Relaxed structures: Sc(0001) on TiC(001) (rock salt structure)

The metal film is strained to fit the substrate, and the learned potential PET-MAD placed it. DFT then relaxed the substrate's upper half and the film's two nearest planes, with the rest of the film rigid.

The interface (48 C, 44 Sc and 48 Ti atoms), relaxed in r2SCAN+rVV10:
140
Lattice="-6.1106 0 0 -3.0553 -18.3319 0 0 0 27.5682" pbc="T T F"
C -7.638 -16.805 5.5
C -4.583 -16.805 5.5
C -7.638 -13.75 5.5
C -4.583 -13.75 5.5
C -7.638 -10.695 5.5
C -4.583 -10.695 5.5
C -4.583 -7.639 5.5
C -1.527 -7.639 5.5
C -4.583 -4.584 5.5
C -1.527 -4.584 5.5
C -4.583 -1.529 5.5
C -1.527 -1.529 5.5
Ti -6.11 -15.277 5.599
Ti -3.055 -15.277 5.599
Ti -6.11 -12.221 5.599
Ti -3.055 -12.221 5.599
Ti -6.11 -9.166 5.599
Ti -3.055 -9.166 5.599
Ti -6.11 -6.111 5.599
Ti -3.055 -6.111 5.599
Ti -6.11 -3.056 5.599
Ti -3.055 -3.056 5.599
Ti -3.055 0 5.599
Ti 0 0 5.599
Ti -7.638 -16.804 7.687
Ti -4.583 -16.804 7.687
C -6.111 -15.277 7.687
C -3.055 -15.277 7.687
Ti -7.638 -13.749 7.687
Ti -4.583 -13.749 7.687
C -6.111 -12.221 7.687
C -3.055 -12.221 7.687
Ti -7.638 -10.694 7.687
Ti -4.583 -10.694 7.687
C -6.111 -9.166 7.687
C -3.055 -9.166 7.687
Ti -4.583 -7.638 7.687
Ti -1.528 -7.638 7.687
C -6.111 -6.111 7.687
C -3.055 -6.111 7.687
Ti -4.583 -4.583 7.687
Ti -1.528 -4.583 7.687
C -6.111 -3.055 7.687
C -3.055 -3.055 7.687
Ti -4.583 -1.528 7.687
Ti -1.528 -1.528 7.687
C -3.055 0 7.687
C 0 0 7.687
C -4.59 -16.804 9.846
Ti -6.104 -15.279 9.801
Ti -3.052 -15.272 9.81
Ti -6.106 -12.225 9.812
Ti -3.05 -12.215 9.819
Ti -6.106 -9.17 9.818
Ti -3.051 -9.16 9.82
Ti -6.106 -6.114 9.821
Ti -3.051 -6.105 9.815
Ti -6.107 -3.059 9.815
Ti -3.05 -3.05 9.809
C -1.534 -1.525 9.848
Ti -6.109 -0.001 9.807
Ti -3.049 0.002 9.794
C -7.623 -16.805 9.855
C -7.625 -13.752 9.858
C -4.587 -13.75 9.851
C -7.63 -10.694 9.86
C -4.583 -10.693 9.859
C -4.578 -7.637 9.861
C -1.525 -7.638 9.86
C -4.572 -4.58 9.862
C -1.53 -4.581 9.857
C -4.569 -1.523 9.856
Ti -7.664 -16.811 11.892
Ti -4.55 -16.805 11.896
Ti -7.651 -13.773 11.906
Ti -4.557 -13.757 11.904
Ti -7.639 -10.71 11.917
Ti -4.566 -10.698 11.916
Ti -4.578 -7.628 11.919
Ti -1.516 -7.64 11.917
Ti -4.589 -4.558 11.916
Ti -1.508 -4.572 11.913
Ti -4.604 -1.507 11.898
Ti -1.497 -1.518 11.899
C -9.161 -18.328 12.03
C -3.048 -15.284 12.036
C -3.045 -12.233 12.071
C -6.102 -9.153 12.141
C -3.046 -9.179 12.118
C -6.101 -6.096 12.093
C -6.103 -3.044 12.052
C -6.101 -12.215 12.186
C -3.046 -6.119 12.17
C -3.045 -3.054 12.215
C -6.098 -15.275 12.262
C -3.04 0.001 12.305
Sc -6.126 -16.662 14.266
Sc -3.169 -15.122 14.264
Sc -6.116 -13.14 14.292
Sc -3.1 -11.873 14.29
Sc -6.118 -9.808 14.309
Sc -3.065 -8.614 14.305
Sc -6.14 -6.548 14.298
Sc -3.063 -5.333 14.313
Sc -6.196 -3.296 14.277
Sc -3.068 -1.911 14.276
Sc -0.133 -0.044 14.264
Sc -4.296 -16.728 16.875
Sc -7.346 -15.02 16.883
Sc -4.299 -13.419 16.881
Sc -7.356 -11.657 16.896
Sc -4.3 -10.113 16.89
Sc -7.361 -8.319 16.893
Sc -4.304 -6.79 16.898
Sc -1.245 -5.01 16.887
Sc -4.295 -3.439 16.892
Sc -1.242 -1.705 16.878
Sc -4.273 -0.068 16.883
Sc -6.216 -16.72 19.42
Sc -3.161 -15.054 19.42
Sc -6.216 -13.387 19.42
Sc -3.161 -11.721 19.42
Sc -6.216 -10.054 19.42
Sc -3.161 -8.387 19.42
Sc -6.216 -6.721 19.42
Sc -3.161 -5.054 19.42
Sc -6.216 -3.388 19.42
Sc -3.161 -1.721 19.42
Sc -0.106 -0.055 19.42
Sc -4.179 -16.72 22.013
Sc -7.235 -15.054 22.013
Sc -4.179 -13.387 22.013
Sc -7.235 -11.721 22.013
Sc -4.179 -10.054 22.013
Sc -7.235 -8.387 22.013
Sc -4.179 -6.721 22.013
Sc -1.124 -5.054 22.013
Sc -4.179 -3.388 22.013
Sc -1.124 -1.721 22.013
Sc -4.179 -0.055 22.013

The strained film alone (44 Sc atoms), relaxed in r2SCAN+rVV10:
44
Lattice="-6.1106 0 0 -3.0553 -18.3319 0 0 0 27.5682" pbc="T T F"
Sc -6.223 -16.725 14.447
Sc -6.191 -13.396 14.441
Sc -6.26 -10.078 14.441
Sc -3.205 -8.363 14.445
Sc -6.208 -6.731 14.449
Sc -3.151 -5.038 14.442
Sc -3.16 -1.715 14.445
Sc -3.172 -15.054 14.45
Sc -3.14 -11.715 14.451
Sc -6.223 -3.389 14.45
Sc -0.112 -0.053 14.452
Sc -4.283 -16.72 16.872
Sc -7.335 -15.057 16.866
Sc -4.279 -13.387 16.871
Sc -7.333 -11.727 16.871
Sc -4.283 -10.051 16.863
Sc -7.337 -8.39 16.863
Sc -4.279 -6.713 16.871
Sc -1.223 -5.055 16.869
Sc -4.279 -3.382 16.866
Sc -1.227 -1.72 16.871
Sc -4.281 -0.053 16.869
Sc -6.216 -16.72 19.42
Sc -3.161 -15.054 19.42
Sc -6.216 -13.387 19.42
Sc -3.161 -11.721 19.42
Sc -6.216 -10.054 19.42
Sc -3.161 -8.387 19.42
Sc -6.216 -6.721 19.42
Sc -3.161 -5.054 19.42
Sc -6.216 -3.388 19.42
Sc -3.161 -1.721 19.42
Sc -0.106 -0.055 19.42
Sc -4.179 -16.72 22.013
Sc -7.235 -15.054 22.013
Sc -4.179 -13.387 22.013
Sc -7.235 -11.721 22.013
Sc -4.179 -10.054 22.013
Sc -7.235 -8.387 22.013
Sc -4.179 -6.721 22.013
Sc -1.124 -5.054 22.013
Sc -4.179 -3.388 22.013
Sc -1.124 -1.721 22.013
Sc -4.179 -0.055 22.013

The substrate's slab alone (48 C and 48 Ti atoms), relaxed in r2SCAN+rVV10:
96
Lattice="-6.1106 0 0 -3.0553 -18.3319 0 0 0 27.5682" pbc="T T F"
C -7.638 -16.805 5.5
C -4.583 -16.805 5.5
C -7.638 -13.75 5.5
C -4.583 -13.75 5.5
C -7.638 -10.695 5.5
C -4.583 -10.695 5.5
C -4.583 -7.639 5.5
C -1.527 -7.639 5.5
C -4.583 -4.584 5.5
C -1.527 -4.584 5.5
C -4.583 -1.529 5.5
C -1.527 -1.529 5.5
Ti -6.11 -15.277 5.599
Ti -3.055 -15.277 5.599
Ti -6.11 -12.221 5.599
Ti -3.055 -12.221 5.599
Ti -6.11 -9.166 5.599
Ti -3.055 -9.166 5.599
Ti -6.11 -6.111 5.599
Ti -3.055 -6.111 5.599
Ti -6.11 -3.056 5.599
Ti -3.055 -3.056 5.599
Ti -3.055 0 5.599
Ti 0 0 5.599
Ti -7.638 -16.804 7.687
Ti -4.583 -16.804 7.687
C -6.111 -15.277 7.687
C -3.055 -15.277 7.687
Ti -7.638 -13.749 7.687
Ti -4.583 -13.749 7.687
C -6.111 -12.221 7.687
C -3.055 -12.221 7.687
Ti -7.638 -10.694 7.687
Ti -4.583 -10.694 7.687
C -6.111 -9.166 7.687
C -3.055 -9.166 7.687
Ti -4.583 -7.638 7.687
Ti -1.528 -7.638 7.687
C -6.111 -6.111 7.687
C -3.055 -6.111 7.687
Ti -4.583 -4.583 7.687
Ti -1.528 -4.583 7.687
C -6.111 -3.055 7.687
C -3.055 -3.055 7.687
Ti -4.583 -1.528 7.687
Ti -1.528 -1.528 7.687
C -3.055 0 7.687
C 0 0 7.687
C -7.638 -16.804 9.842
C -4.583 -16.804 9.842
Ti -6.111 -15.276 9.825
Ti -3.055 -15.276 9.825
C -7.638 -13.749 9.842
C -4.583 -13.749 9.842
Ti -6.111 -12.221 9.825
Ti -3.055 -12.221 9.825
C -7.638 -10.694 9.842
C -4.583 -10.694 9.842
Ti -6.111 -9.166 9.825
Ti -3.055 -9.166 9.825
C -4.583 -7.638 9.842
C -1.528 -7.638 9.842
Ti -6.111 -6.111 9.825
Ti -3.055 -6.111 9.825
C -4.583 -4.583 9.842
C -1.528 -4.583 9.842
Ti -6.111 -3.055 9.825
Ti -3.055 -3.055 9.825
C -4.583 -1.528 9.842
C -1.528 -1.528 9.842
Ti -3.055 0 9.825
Ti 0 0 9.825
Ti -7.638 -16.804 11.925
Ti -4.583 -16.804 11.925
Ti -7.638 -13.749 11.925
Ti -4.583 -13.749 11.925
Ti -7.638 -10.694 11.925
Ti -4.583 -10.694 11.925
Ti -4.583 -7.638 11.925
Ti -1.528 -7.638 11.925
Ti -4.583 -4.583 11.925
Ti -1.528 -4.583 11.925
Ti -4.583 -1.528 11.925
Ti -1.528 -1.528 11.925
C -6.111 -15.276 12.029
C -3.055 -15.276 12.029
C -6.111 -12.22 12.029
C -3.055 -12.22 12.029
C -6.111 -9.165 12.029
C -3.055 -9.165 12.029
C -6.111 -6.11 12.029
C -3.055 -6.11 12.029
C -6.111 -3.054 12.029
C -3.055 -3.054 12.029
C -3.055 0.001 12.029
C 0 0.001 12.029

The strained film alone (44 Sc atoms), relaxed in r2SCAN+rVV10:
44
Lattice="-6.1106 0 0 -3.0553 -18.3319 0 0 0 27.5682" pbc="T T F"
Sc -5.714 -16.73 14.51
Sc -2.659 -15.063 14.51
Sc -5.714 -13.397 14.51
Sc -2.659 -11.73 14.51
Sc -5.714 -10.064 14.51
Sc -2.659 -8.397 14.51
Sc -5.714 -6.73 14.51
Sc -2.659 -5.064 14.51
Sc -5.714 -3.397 14.51
Sc -2.659 -1.731 14.51
Sc -5.714 -0.064 14.51
Sc -3.78 -16.731 16.935
Sc -6.835 -15.065 16.935
Sc -3.78 -13.398 16.935
Sc -6.835 -11.731 16.935
Sc -3.78 -10.065 16.935
Sc -6.835 -8.398 16.935
Sc -3.78 -6.732 16.935
Sc -6.835 -5.065 16.935
Sc -3.78 -3.399 16.935
Sc -0.725 -1.732 16.935
Sc -3.78 -0.066 16.935
Sc -5.721 -16.733 19.487
Sc -2.666 -15.066 19.487
Sc -5.721 -13.399 19.487
Sc -2.666 -11.733 19.487
Sc -5.721 -10.066 19.487
Sc -2.666 -8.4 19.487
Sc -5.721 -6.733 19.487
Sc -2.666 -5.067 19.487
Sc -5.721 -3.4 19.487
Sc -2.666 -1.734 19.487
Sc -5.721 -0.067 19.487
Sc -3.685 -16.733 22.079
Sc -6.74 -15.066 22.079
Sc -3.685 -13.399 22.079
Sc -6.74 -11.733 22.079
Sc -3.685 -10.066 22.079
Sc -6.74 -8.4 22.079
Sc -3.685 -6.733 22.079
Sc -6.74 -5.067 22.079
Sc -3.685 -3.4 22.079
Sc -0.629 -1.734 22.079
Sc -3.685 -0.067 22.079
